Computed properties of Cs2MgZnAg2S4 (C222)

This crystal was derived from CsMgAgS2 (Cmme; itself a constructed crystal) by replacing 50% of the Mg by Zn in an ordered pattern.

How was it computed?
HSE06: hybrid DFT (VASP), gave the structure
r2SCAN: meta-GGA DFT (VASP), relaxed for itself
MACE-MPA-0+D3(BJ): machine-learned potential, relaxed for itself
SCAN: meta-GGA DFT (GPAW), at the HSE06 geometry

Computing times, on virtual CPUs of a shared Intel Xeon server
Method | k-points | One run
HSE06 (VASP) | 2×2×2 | not given
r2SCAN (VASP) | 5×5×5 | not given
SCAN (GPAW) | 5×5×5 | 15 min on 8 CPUs
r2SCAN-L (VASP) | 5×5×5 | not given
DD-RSH-CAM (VASP) | 3×3×3 | not given
MACE-MPA-0+D3(BJ) | n/a | under 1 s on 1 CPU
One run is the wall time to compute the 10-atom cell from scratch, at fixed geometry with those k-points, plus any analysis of its bands, orbitals and charges, which differs between methods. One run of DD-RSH-CAM (VASP) leaves out the run for its permittivity. Semilocal runs correct the energies, forces and stresses of HSE06 (VASP) for a coarse k-mesh, and a single run's time leaves them out.

The formation energy's elemental references include the S8 molecule. Optical values are for the mean permittivity over polarisations, from direct transitions, broadened by 0.1 eV or more, and lack excitons, local fields and phonons. They have a k-mesh of their own (8×8×8), which can leave them a few per cent off. For HSE06 they come from its own bands, often on a coarser mesh. The onset of absorption is not the band gap. In tests on known crystals, it was typically 23% too low in PBEsol and 8% too low in r2SCAN, but 9% too high with the hybrid HSE06. In tests on transparent crystals, the index at 589 nm was typically 11% too high in PBEsol and 6% too high in r2SCAN, and 3 or 4% off with the hybrid HSE06. The HSE06 k-mesh is coarse, which can put its gap about 0.1 eV off.

Where are the atoms?
data_Cs2MgZnAg2S4
_symmetry_space_group_name_H-M 'C222'
_symmetry_Int_Tables_number 21
_cell_length_a 6.148
_cell_length_b 14.164
_cell_length_c 6.362
_cell_angle_alpha 90
_cell_angle_beta 90
_cell_angle_gamma 90
loop_
_atom_site_label
_atom_site_fract_x
_atom_site_fract_y
_atom_site_fract_z
Zn1 0 0 0.5
Mg1 0 0.5 0.5
S1 0.2418 0.0986 0.3023
Ag1 0.2509 0 0
Cs1 0.25 0.75 0.2458

What does the calculation predict?
Property | HSE06 | r2SCAN | MACE-MPA-0+D3(BJ) | SCAN
Band gap (eV) | 3.26 | 2.67 | n/a | 2.61
Formation energy (eV/atom) | −1.001 | −1.075 | −0.959 | n/a
Volume per atom (Å³) | 27.70 | 27.00 | 26.49 | n/a
Onset of strong absorption (10 per μm), in eV | 4.17 | 3.63 | n/a | n/a
Reflectance at 589 nm (%) | 13.0 | 15.6 | n/a | n/a
Refractive index at 589 nm | 2.13 | 2.31 | n/a | n/a

In HSE06 the valence edge is mainly Ag d and S p.

What is known of its stability?
At 0 K, MACE-MPA-0+D3(BJ) finds no imaginary vibration in a supercell of 80 atoms.